Relaxed structures from a DFT study of C substituting for Si at the coincidence interface of Si-terminated CoSi2(111) with Ru(0001)

They can include metastable forms and reference structures, such as a clean host or a free molecule. Learned potentials proposed many of the starting structures, and made any amorphous part.

A periodic cell (CCo35Ru52Si69), relaxed in r2SCAN with the first 34 atoms held:
157
Lattice="9.3964 3.255 0 -7.5171 6.51 0 5.6379 -1.085 23.7908" pbc="T T T"
Ru 3.912 2.855 18.976
Ru 2.38 4.944 18.976
Ru 4.955 5.226 18.976
Ru 8.289 0.727 19.127
Ru 1.214 2.445 19.085
Ru 6.659 3.095 19.085
Ru 12.126 3.571 19.127
Ru 7.745 5.472 19.127
Ru 3.374 7.486 19.085
Ru 5.478 0.576 19.239
Ru -0.377 4.727 19.239
Ru 6.146 7.722 19.239
Ru 9.387 3.257 19.702
Si 7.393 1.989 21.032
Si 11.482 2.164 21.032
Si -1.889 5.427 21.043
Si 9.285 5.617 21.032
Si 3.792 1.95 21.06
Si 1.656 5.5 21.06
Si 5.798 5.575 21.06
Co 3.749 4.342 21.362
Co 9.461 1.158 21.522
Co 7.531 4.242 21.522
Co 11.167 4.371 21.522
Co 5.596 1.034 21.928
Co -0.04 4.396 21.928
Co 5.69 7.596 21.928
Si 1.897 3.27 22.482
Si 5.603 3.274 22.482
Si 9.387 3.257 22.494
Si 3.747 6.482 22.482
Si 7.528 0.05 22.628
Si 13.093 3.25 22.628
Si 7.539 6.47 22.628
Si -1.89 5.428 0.128
Si 3.771 2.186 0.174
Si 1.87 5.403 0.175
Si 5.606 5.44 0.175
Si -0.014 2.175 0.366
Si -5.645 5.432 0.367
Si -0.009 8.679 0.366
Co -3.724 4.331 0.979
Co 3.747 4.341 0.969
Co -0.025 4.387 0.98
Co -1.922 7.563 0.979
Co 1.91 1.117 1.082
Co 7.461 4.363 1.081
Co 1.873 7.548 1.081
Si 5.594 3.232 1.799
Si -1.877 3.279 1.824
Si 1.862 3.297 1.799
Si 9.385 3.256 1.818
Si -3.757 6.487 1.824
Si -0.038 6.512 1.825
Si 3.784 6.495 1.798
Si -3.763 4.346 3.315
Si -0.014 4.347 3.315
Si 3.749 4.342 3.3
Si -1.89 7.593 3.315
Si 1.879 1.097 3.368
Si 7.496 4.349 3.368
Si 1.872 7.585 3.367
Co -1.899 3.269 4.122
Co 1.875 3.279 4.096
Co 5.607 3.252 4.097
Co 9.386 3.257 4.096
Co -3.755 6.515 4.121
Co -0.015 6.499 4.122
Co 3.764 6.495 4.095
Si -0.007 2.178 4.83
Si 7.498 2.17 4.83
Si 3.752 8.672 4.829
Si 3.738 2.177 4.909
Si -1.891 5.427 4.909
Si 1.88 5.432 4.91
Si 5.628 5.414 4.909
Si -1.919 3.271 6.408
Si 1.89 3.294 6.4
Si 5.589 3.258 6.4
Si 9.388 3.258 6.375
Si -3.741 6.534 6.408
Si -0.003 6.479 6.408
Si 3.771 6.479 6.399
Co 7.455 2.135 7.109
Co -0.014 2.236 7.109
Co 3.808 8.655 7.108
Co -1.889 5.428 7.247
Co 3.728 2.195 7.259
Co 1.901 5.434 7.26
Co 5.62 5.398 7.259
Si 1.834 1.075 7.869
Si 7.535 4.316 7.868
Si 1.878 7.634 7.87
Si 5.56 1.067 8.007
Si 0.007 4.41 8.006
Si 5.679 7.548 8.007
Si 3.75 4.341 8.097
Si 7.371 2.068 9.319
Si -0.033 2.341 9.32
Si 3.908 8.619 9.319
Si 3.642 2.159 9.539
Si 5.695 5.341 9.538
Si -1.889 5.427 9.53
Si 1.911 5.527 9.537
Co 1.469 0.876 10.124
Co 7.889 4.101 10.123
Co 1.886 8.057 10.125
Co 5.488 1.039 10.457
Co 0.02 4.488 10.457
Co 5.739 7.499 10.457
Co 3.748 4.345 10.595
Si 3.439 0.022 10.98
Si 1.664 2.975 10.972
Si 5.971 3.219 10.971
Si 7.644 6.233 10.981
Si 0.166 6.771 10.98
Si 3.606 6.831 10.97
C 9.386 3.257 11.417
Ru -1.89 5.429 12.245
Ru 1.301 0.93 12.722
Ru 7.925 3.93 12.719
Ru 2.017 8.166 12.721
Ru 4.12 1.196 12.913
Ru 6.7 1.429 12.864
Ru -0.251 3.244 12.867
Ru 0.838 5.592 12.914
Ru 6.287 6.238 12.915
Ru 4.795 8.354 12.865
Ru 2.547 3.459 13.01
Ru 5.113 3.745 13.009
Ru 3.583 5.824 13.009
Ru 2.736 0.241 14.91
Ru 1.121 2.445 14.935
Ru 6.706 3.011 14.934
Ru 9.386 3.257 14.92
Ru 7.807 5.513 14.911
Ru 0.705 7.268 14.91
Ru 3.423 7.568 14.934
Ru 5.505 0.448 14.965
Ru 3.917 2.7 15.02
Ru -0.5 4.769 14.968
Ru 2.245 5.016 15.021
Ru 5.084 5.307 15.02
Ru 6.243 7.811 14.965
Ru 9.507 1.716 17.047
Ru 2.412 3.376 16.963
Ru 5.254 3.669 16.963
Ru 7.989 3.923 17.046
Ru 10.659 4.131 17.049
Ru 3.578 5.985 16.964
Ru 4.069 1.119 17.053
Ru 6.793 1.425 17.083
Ru -0.303 3.165 17.083
Ru -1.889 5.428 17.127
Ru 0.797 5.677 17.053
Ru 6.378 6.232 17.051
Ru 4.752 8.44 17.083

A periodic cell (CCo35Ru52Si69), relaxed in r2SCAN with the first 34 atoms held:
157
Lattice="9.3964 3.255 0 -7.5171 6.51 0 5.6379 -1.085 23.7908" pbc="T T T"
Ru 3.912 2.855 18.976
Ru 2.38 4.944 18.976
Ru 4.955 5.226 18.976
Ru 8.289 0.727 19.127
Ru 1.214 2.445 19.085
Ru 6.659 3.095 19.085
Ru 12.126 3.571 19.127
Ru 7.745 5.472 19.127
Ru 3.374 7.486 19.085
Ru 5.478 0.576 19.239
Ru -0.377 4.727 19.239
Ru 6.146 7.722 19.239
Ru 9.387 3.257 19.702
Si 7.393 1.989 21.032
Si 11.482 2.164 21.032
Si -1.889 5.427 21.043
Si 9.285 5.617 21.032
Si 3.792 1.95 21.06
Si 1.656 5.5 21.06
Si 5.798 5.575 21.06
Co 3.749 4.342 21.362
Co 9.461 1.158 21.522
Co 7.531 4.242 21.522
Co 11.167 4.371 21.522
Co 5.596 1.034 21.928
Co -0.04 4.396 21.928
Co 5.69 7.596 21.928
Si 1.897 3.27 22.482
Si 5.603 3.274 22.482
Si 9.387 3.257 22.494
Si 3.747 6.482 22.482
Si 7.528 0.05 22.628
Si 13.093 3.25 22.628
Si 7.539 6.47 22.628
Si -1.867 5.434 0.133
Si 3.792 2.194 0.178
Si 1.893 5.412 0.178
Si 5.63 5.45 0.18
Si 0.018 2.181 0.37
Si -5.614 5.44 0.37
Si 0.022 8.69 0.371
Co -3.692 4.34 0.988
Co 0.006 4.396 0.983
Co 3.775 4.355 0.972
Co -1.894 7.573 0.982
Co 1.943 1.121 1.091
Co 7.495 4.373 1.084
Co 1.904 7.559 1.084
Si 5.627 3.244 1.794
Si -1.837 3.289 1.835
Si 1.9 3.305 1.798
Si 9.422 3.267 1.829
Si -3.72 6.496 1.843
Si -0.004 6.522 1.826
Si 3.819 6.511 1.81
Si -3.694 4.361 3.331
Si 0.056 4.365 3.323
Si 3.812 4.372 3.308
Si -1.829 7.615 3.322
Si 1.957 1.101 3.384
Si 7.576 4.372 3.375
Si 1.935 7.612 3.374
Co -1.816 3.288 4.134
Co 1.948 3.284 4.095
Co 5.682 3.286 4.086
Co 9.461 3.276 4.115
Co 0.048 6.524 4.121
Co 3.825 6.537 4.111
Co -3.674 6.52 4.154
Si 7.567 2.193 4.841
Si 0.072 2.198 4.868
Si 3.828 2.194 4.902
Si -1.804 5.439 4.945
Si 1.947 5.446 4.887
Si 5.699 5.453 4.895
Si 3.83 8.706 4.893
Si -1.805 3.288 6.431
Si 2 3.282 6.395
Si 5.707 3.313 6.388
Si 9.489 3.293 6.402
Si 0.095 6.498 6.417
Si 3.847 6.569 6.413
Si -3.611 6.549 6.454
Co 7.564 2.173 7.124
Co 0.108 2.225 7.163
Co 3.883 2.221 7.236
Co 1.994 5.425 7.209
Co 5.691 5.478 7.222
Co 3.89 8.761 7.212
Co -1.747 5.424 7.296
Si 7.602 4.363 7.841
Si 1.968 7.628 7.832
Si 5.721 1.083 8.036
Si 1.991 1.184 7.994
Si 5.744 7.626 8.044
Si 0.156 4.361 8.064
Si 3.859 4.377 8.062
Si 0.092 2.216 9.406
Si 7.598 2.159 9.363
Si 3.898 8.834 9.45
Si 3.925 2.265 9.512
Si 5.696 5.442 9.511
Si 2.056 5.455 9.504
Si -1.657 5.384 9.573
Co 2.029 7.718 10.046
Co 7.636 4.336 10.064
Co 5.73 1 10.445
Co 1.977 1.405 10.39
Co 5.822 7.622 10.448
Co 0.3 4.292 10.549
Co 3.886 4.381 10.558
Si 3.721 0.022 10.921
Si 9.434 3.268 10.942
Si 7.669 6.391 10.924
Si 3.816 6.747 10.913
Si 5.968 3.195 10.957
Si 0.274 6.675 10.957
C 1.136 2.622 11.618
Ru -1.936 5.449 12.419
Ru 2.469 3.461 12.772
Ru 7.841 3.923 12.761
Ru 10.67 4.175 12.821
Ru 1.99 8.101 12.755
Ru 4.082 1.186 12.883
Ru 6.74 1.426 12.868
Ru -0.338 3.205 12.872
Ru 6.282 6.23 12.882
Ru 4.757 8.387 12.858
Ru 5.074 3.744 12.985
Ru 0.803 5.613 12.954
Ru 3.567 5.821 12.985
Ru 2.728 0.243 14.912
Ru 5.494 0.458 14.943
Ru 6.665 2.995 14.936
Ru 9.343 3.237 14.895
Ru 7.773 5.498 14.92
Ru 0.701 7.27 14.94
Ru 3.413 7.561 14.928
Ru 6.223 7.805 14.931
Ru 1.118 2.467 14.979
Ru 3.841 2.719 14.965
Ru -0.515 4.76 14.988
Ru 2.235 4.954 14.979
Ru 5.064 5.309 15.001
Ru 5.219 3.666 16.948
Ru 3.562 5.97 16.95
Ru 4.063 1.135 17.05
Ru 9.502 1.716 17.047
Ru 2.411 3.376 16.97
Ru 6.362 6.232 17.041
Ru 6.781 1.418 17.073
Ru -0.319 3.163 17.083
Ru 7.97 3.912 17.05
Ru 10.639 4.129 17.052
Ru -1.911 5.429 17.119
Ru 0.8 5.665 17.055
Ru 4.748 8.431 17.073

A periodic cell (CCo35Ru52Si69), relaxed in r2SCAN with the first 34 atoms held:
157
Lattice="9.3964 3.255 0 -7.5171 6.51 0 5.6379 -1.085 23.7908" pbc="T T T"
Ru 3.912 2.855 18.976
Ru 2.38 4.944 18.976
Ru 4.955 5.226 18.976
Ru 8.289 0.727 19.127
Ru 1.214 2.445 19.085
Ru 6.659 3.095 19.085
Ru 12.126 3.571 19.127
Ru 7.745 5.472 19.127
Ru 3.374 7.486 19.085
Ru 5.478 0.576 19.239
Ru -0.377 4.727 19.239
Ru 6.146 7.722 19.239
Ru 9.387 3.257 19.702
Si 7.393 1.989 21.032
Si 11.482 2.164 21.032
Si -1.889 5.427 21.043
Si 9.285 5.617 21.032
Si 3.792 1.95 21.06
Si 1.656 5.5 21.06
Si 5.798 5.575 21.06
Co 3.749 4.342 21.362
Co 9.461 1.158 21.522
Co 7.531 4.242 21.522
Co 11.167 4.371 21.522
Co 5.596 1.034 21.928
Co -0.04 4.396 21.928
Co 5.69 7.596 21.928
Si 1.897 3.27 22.482
Si 5.603 3.274 22.482
Si 9.387 3.257 22.494
Si 3.747 6.482 22.482
Si 7.528 0.05 22.628
Si 13.093 3.25 22.628
Si 7.539 6.47 22.628
Si -1.889 5.41 0.128
Si 3.765 2.169 0.175
Si 1.861 5.39 0.179
Si 5.599 5.417 0.181
Si -0.014 2.152 0.376
Si -5.638 5.406 0.373
Si -0.009 8.665 0.369
Co -3.713 4.3 0.994
Co 3.727 4.319 0.977
Co -0.03 4.365 0.988
Co -1.925 7.545 0.974
Co 1.909 1.091 1.086
Co 7.461 4.345 1.088
Co 1.872 7.535 1.087
Si 5.584 3.213 1.78
Si 9.385 3.238 1.845
Si 1.849 3.266 1.832
Si -3.754 6.458 1.82
Si -0.04 6.492 1.819
Si 3.782 6.472 1.794
Si -1.872 3.25 1.874
Si -3.745 4.286 3.337
Si -0.016 4.31 3.322
Si 3.705 4.29 3.314
Si -1.893 7.564 3.308
Si 1.879 1.046 3.371
Si 7.5 4.325 3.374
Si 1.861 7.575 3.375
Co 5.603 3.234 4.067
Co 9.382 3.252 4.146
Co -3.744 6.463 4.115
Co -0.021 6.464 4.114
Co 3.739 6.454 4.082
Co -1.857 3.218 4.215
Co 1.82 3.2 4.162
Si 7.478 2.132 4.818
Si 3.76 8.625 4.819
Si 3.741 2.133 4.868
Si -1.878 5.391 4.935
Si 1.859 5.382 4.901
Si 5.609 5.393 4.888
Si -0.02 2.126 5.006
Si 5.564 3.231 6.351
Si 9.379 3.202 6.409
Si -0.007 6.432 6.409
Si 3.718 6.425 6.385
Si -3.699 6.46 6.395
Si -1.862 3.235 6.504
Si 1.826 3.198 6.453
Co 7.448 2.104 7.095
Co 3.791 8.6 7.097
Co 3.747 2.147 7.194
Co 1.851 5.31 7.245
Co 5.595 5.405 7.218
Co -1.859 5.388 7.296
Si 1.951 0.969 7.736
Co -0.027 2.074 7.676
Si 7.395 4.229 7.743
Si 1.859 7.536 7.822
Si 5.586 1.074 8.021
Si 5.644 7.573 8.017
Si 3.761 4.315 8.051
Si -0.019 4.339 8.163
Si 7.493 2.147 9.33
Si 3.753 8.695 9.337
Si 3.631 2.22 9.47
C -0.049 2.711 9.538
Si 1.926 5.418 9.53
Si 5.668 5.465 9.505
Si -1.908 5.546 9.567
Co 1.322 1.255 9.827
Co 7.998 4.492 9.842
Co 1.875 7.643 10.048
Co 5.686 7.666 10.434
Co 5.468 1.187 10.464
Co -0.032 4.506 10.521
Co 3.823 4.321 10.554
Si 1.657 3.125 10.925
Si 6.161 3.401 10.936
Si 3.696 6.744 10.925
Si 3.26 0.191 10.966
Si 7.619 6.382 10.954
Si 0.051 6.758 10.975
Si 9.38 3.146 11.058
Ru -1.907 5.471 12.254
Ru 1.37 1.016 12.674
Ru 7.87 4.015 12.702
Ru 2.028 8.062 12.777
Ru 4.761 8.4 12.849
Ru 4.119 1.226 12.903
Ru 6.713 1.475 12.864
Ru -0.264 3.247 12.879
Ru 0.834 5.612 12.908
Ru 6.286 6.276 12.898
Ru 2.554 3.471 12.99
Ru 5.137 3.747 12.975
Ru 3.593 5.846 13.01
Ru 2.736 0.261 14.903
Ru 1.128 2.457 14.929
Ru 6.713 3.037 14.926
Ru 9.394 3.269 14.869
Ru 7.801 5.539 14.921
Ru 0.698 7.277 14.924
Ru 3.441 7.577 14.938
Ru 5.513 0.461 14.953
Ru 3.926 2.716 15.013
Ru -0.493 4.78 14.961
Ru 2.247 5.02 15.017
Ru 5.09 5.303 15.01
Ru 6.236 7.832 14.954
Ru 4.072 1.127 17.047
Ru 9.509 1.729 17.044
Ru 2.416 3.384 16.96
Ru 5.257 3.675 16.963
Ru 7.994 3.931 17.035
Ru 10.661 4.139 17.034
Ru 3.582 5.984 16.96
Ru 6.372 6.243 17.05
Ru 6.792 1.433 17.076
Ru -0.299 3.17 17.079
Ru -1.889 5.435 17.126
Ru 0.798 5.681 17.052
Ru 4.756 8.449 17.078

A periodic cell (CCo35Ru52Si69), relaxed in r2SCAN with the first 34 atoms held:
157
Lattice="9.3964 3.255 0 -7.5171 6.51 0 5.6379 -1.085 23.7908" pbc="T T T"
Ru 3.912 2.855 18.976
Ru 2.38 4.944 18.976
Ru 4.955 5.226 18.976
Ru 8.289 0.727 19.127
Ru 1.214 2.445 19.085
Ru 6.659 3.095 19.085
Ru 12.126 3.571 19.127
Ru 7.745 5.472 19.127
Ru 3.374 7.486 19.085
Ru 5.478 0.576 19.239
Ru -0.377 4.727 19.239
Ru 6.146 7.722 19.239
Ru 9.387 3.257 19.702
Si 7.393 1.989 21.032
Si 11.482 2.164 21.032
Si -1.889 5.427 21.043
Si 9.285 5.617 21.032
Si 3.792 1.95 21.06
Si 1.656 5.5 21.06
Si 5.798 5.575 21.06
Co 3.749 4.342 21.362
Co 9.461 1.158 21.522
Co 7.531 4.242 21.522
Co 11.167 4.371 21.522
Co 5.596 1.034 21.928
Co -0.04 4.396 21.928
Co 5.69 7.596 21.928
Si 1.897 3.27 22.482
Si 5.603 3.274 22.482
Si 9.387 3.257 22.494
Si 3.747 6.482 22.482
Si 7.528 0.05 22.628
Si 13.093 3.25 22.628
Si 7.539 6.47 22.628
Si -1.896 5.443 0.127
Si 3.765 2.2 0.174
Si 1.864 5.418 0.178
Si 5.602 5.453 0.175
Si -0.019 2.198 0.366
Si -5.653 5.451 0.368
Si -0.013 8.7 0.369
Co -3.731 4.346 0.977
Co -0.033 4.413 0.983
Co 3.742 4.357 0.966
Co -1.926 7.581 0.977
Co 1.901 1.137 1.079
Co 7.459 4.385 1.083
Co 1.867 7.569 1.082
Si -1.882 3.304 1.821
Si 1.853 3.32 1.796
Si 5.589 3.254 1.791
Si 9.379 3.28 1.822
Si -3.763 6.507 1.811
Si -0.044 6.54 1.833
Si 3.776 6.514 1.793
Si -3.784 4.381 3.314
Si -0.027 4.401 3.323
Si 3.735 4.378 3.298
Si -1.904 7.639 3.315
Si 1.859 1.135 3.363
Si 7.492 4.391 3.372
Si 1.856 7.635 3.371
Co -1.912 3.315 4.119
Co 1.856 3.314 4.088
Co 5.605 3.3 4.086
Co 9.375 3.299 4.106
Co 3.736 6.534 4.089
Co -3.776 6.555 4.101
Co -0.029 6.57 4.136
Si -0.027 2.225 4.843
Si 3.74 8.713 4.843
Si 3.731 2.224 4.879
Si 7.486 2.232 4.888
Si -1.905 5.479 4.885
Si 1.85 5.471 4.901
Si 5.609 5.469 4.896
Si -1.939 3.334 6.409
Si 1.858 3.319 6.383
Si 5.593 3.346 6.378
Si 9.379 3.316 6.386
Si 3.717 6.538 6.386
Si -3.765 6.596 6.388
Si -0.022 6.594 6.426
Co -0.04 2.256 7.131
Co 3.775 8.715 7.134
Co 3.748 2.266 7.208
Co 7.463 2.297 7.211
Co -1.906 5.513 7.198
Co 1.845 5.456 7.24
Co 5.571 5.483 7.238
Si 1.859 1.145 7.836
Si 1.863 7.658 7.852
Si 5.586 1.173 7.988
Si -0.045 4.42 8
Si 7.477 4.481 8.001
Si 5.641 7.657 8
Si 3.705 4.391 8.052
Si -0.001 2.244 9.34
Si 7.474 2.143 9.403
Si -1.912 5.599 9.426
Si 3.775 8.738 9.364
Si 3.72 2.259 9.504
Si 1.85 5.455 9.537
Si 5.497 5.5 9.474
Co 1.799 1.112 10.073
Co 1.864 7.712 10.1
Co 5.582 1.176 10.447
Co -0.235 4.347 10.426
Co 7.501 5.237 10.523
Co 5.883 7.553 10.469
Co 3.738 4.381 10.593
Si 3.565 0.028 10.941
Si 1.668 3.185 10.924
Si 6.103 3.433 10.967
Si 9.316 3.359 10.957
Si 0.066 6.65 10.957
Si 3.729 6.83 10.963
C -1.816 3.665 11.396
Ru -1.877 5.461 12.353
Ru 1.355 0.933 12.776
Ru -0.287 3.146 12.781
Ru 7.915 3.905 12.826
Ru 6.355 6.165 12.822
Ru 2.035 8.117 12.775
Ru 4.122 1.179 12.914
Ru 6.74 1.446 12.874
Ru 0.871 5.598 12.91
Ru 4.768 8.365 12.857
Ru 2.543 3.457 13.007
Ru 5.114 3.711 12.995
Ru 3.602 5.82 13.006
Ru 2.749 0.227 14.92
Ru 1.112 2.448 14.936
Ru 9.397 3.24 14.897
Ru -0.486 4.723 14.932
Ru 7.798 5.507 14.94
Ru 0.71 7.247 14.914
Ru 3.442 7.553 14.938
Ru 5.514 0.443 14.954
Ru 3.922 2.684 15.029
Ru 6.694 2.989 14.957
Ru 2.253 5.002 15.023
Ru 5.093 5.292 15.011
Ru 6.237 7.78 14.952
Ru 9.514 1.705 17.04
Ru 2.413 3.368 16.964
Ru 5.247 3.666 16.97
Ru 7.993 3.915 17.047
Ru 10.664 4.127 17.046
Ru 0.794 5.662 17.048
Ru 3.586 5.973 16.96
Ru 4.076 1.109 17.054
Ru 6.798 1.414 17.078
Ru -0.299 3.162 17.079
Ru -1.882 5.417 17.116
Ru 6.371 6.231 17.054
Ru 4.759 8.431 17.076

A periodic cell (CCo35Ru52Si69), relaxed in r2SCAN with the first 34 atoms held:
157
Lattice="9.3964 3.255 0 -7.5171 6.51 0 5.6379 -1.085 23.7908" pbc="T T T"
Ru 3.912 2.855 18.976
Ru 2.38 4.944 18.976
Ru 4.955 5.226 18.976
Ru 8.289 0.727 19.127
Ru 1.214 2.445 19.085
Ru 6.659 3.095 19.085
Ru 12.126 3.571 19.127
Ru 7.745 5.472 19.127
Ru 3.374 7.486 19.085
Ru 5.478 0.576 19.239
Ru -0.377 4.727 19.239
Ru 6.146 7.722 19.239
Ru 9.387 3.257 19.702
Si 7.393 1.989 21.032
Si 11.482 2.164 21.032
Si -1.889 5.427 21.043
Si 9.285 5.617 21.032
Si 3.792 1.95 21.06
Si 1.656 5.5 21.06
Si 5.798 5.575 21.06
Co 3.749 4.342 21.362
Co 9.461 1.158 21.522
Co 7.531 4.242 21.522
Co 11.167 4.371 21.522
Co 5.596 1.034 21.928
Co -0.04 4.396 21.928
Co 5.69 7.596 21.928
Si 1.897 3.27 22.482
Si 5.603 3.274 22.482
Si 9.387 3.257 22.494
Si 3.747 6.482 22.482
Si 7.528 0.05 22.628
Si 13.093 3.25 22.628
Si 7.539 6.47 22.628
Si -1.889 5.428 0.125
Si 3.77 2.186 0.173
Si 1.871 5.403 0.173
Si 5.607 5.439 0.173
Si -0.013 2.172 0.365
Si -5.646 5.432 0.365
Si -0.006 8.682 0.365
Co -3.724 4.331 0.974
Co 3.748 4.341 0.965
Co -0.023 4.387 0.974
Co -1.92 7.565 0.974
Co 1.909 1.114 1.078
Co 7.464 4.364 1.078
Co 1.873 7.55 1.077
Si 5.596 3.233 1.791
Si -1.875 3.281 1.811
Si 1.864 3.295 1.79
Si 9.386 3.257 1.817
Si -3.755 6.486 1.809
Si -0.038 6.512 1.81
Si 3.784 6.495 1.79
Si -3.766 4.341 3.308
Si -0.007 4.345 3.307
Si 3.75 4.343 3.292
Si -1.89 7.599 3.308
Si 1.878 1.092 3.361
Si 7.503 4.349 3.361
Si 1.87 7.591 3.361
Co -1.893 3.267 4.102
Co 1.88 3.266 4.085
Co 5.616 3.262 4.086
Co 9.387 3.257 4.099
Co -3.758 6.513 4.101
Co -0.014 6.504 4.101
Co 3.753 6.499 4.086
Si -0.008 2.18 4.832
Si 7.498 2.168 4.83
Si 3.756 8.675 4.831
Si 3.752 2.175 4.883
Si -1.889 5.427 4.879
Si 1.872 5.422 4.883
Si 5.624 5.426 4.883
Si -1.933 3.277 6.384
Si 1.89 3.253 6.382
Si 5.625 3.278 6.384
Si 9.389 3.259 6.378
Si -3.727 6.546 6.383
Si 0 6.465 6.383
Si 3.737 6.5 6.382
Co 7.488 2.12 7.116
Co -0.044 2.218 7.119
Co 3.808 8.691 7.118
Co 3.788 2.198 7.223
Co -1.888 5.428 7.222
Co 1.873 5.382 7.223
Co 5.589 5.45 7.225
Si 1.848 1.124 7.84
Si 7.488 4.303 7.839
Si 1.914 7.599 7.837
Si 5.622 1.04 7.989
Si -0.047 4.373 7.991
Si 5.675 7.614 7.992
Si 3.75 4.342 8.066
C -1.886 5.429 9.124
Si 7.562 2.058 9.336
Si -0.136 2.186 9.339
Si 3.826 8.788 9.338
Si 3.766 2.168 9.501
Si 1.862 5.42 9.5
Si 5.627 5.445 9.502
Co 1.76 1.223 10.091
Co 7.449 4.18 10.09
Co 2.041 7.631 10.086
Co -3.276 4.595 10.309
Co -0.474 4.645 10.308
Co -1.913 7.042 10.305
Co 3.751 4.343 10.566
Si 5.782 2.862 10.914
Si 1.451 3.327 10.914
Si 9.387 3.258 10.943
Si 4.012 6.841 10.913
Si 3.395 0.09 11.039
Si 7.609 6.161 11.039
Si 0.249 6.779 11.04
Ru 1.351 0.94 12.762
Ru 7.889 3.968 12.758
Ru -1.89 5.427 12.84
Ru 2.003 8.116 12.758
Ru 4.13 1.2 12.94
Ru 6.713 1.424 12.871
Ru -0.262 3.234 12.871
Ru 0.836 5.579 12.938
Ru 6.275 6.245 12.937
Ru 4.792 8.369 12.872
Ru 2.522 3.466 12.956
Ru 5.118 3.719 12.955
Ru 3.601 5.839 12.955
Ru 2.736 0.248 14.931
Ru 1.121 2.451 14.928
Ru 6.699 3.009 14.928
Ru 9.386 3.255 14.874
Ru 7.798 5.51 14.931
Ru 0.712 7.264 14.931
Ru 3.427 7.562 14.928
Ru 5.508 0.464 14.987
Ru 3.92 2.721 15.005
Ru -0.488 4.758 14.988
Ru 2.261 5.003 15.005
Ru 5.066 5.297 15.004
Ru 6.228 7.803 14.986
Ru 4.066 1.133 17.05
Ru 9.51 1.72 17.048
Ru 2.415 3.376 16.961
Ru 5.252 3.672 16.961
Ru 7.99 3.918 17.046
Ru 10.655 4.135 17.047
Ru 0.81 5.672 17.05
Ru 3.578 5.981 16.961
Ru 6.367 6.223 17.049
Ru 6.795 1.432 17.076
Ru -0.296 3.159 17.076
Ru 4.746 8.437 17.077
Ru -1.89 5.428 17.154
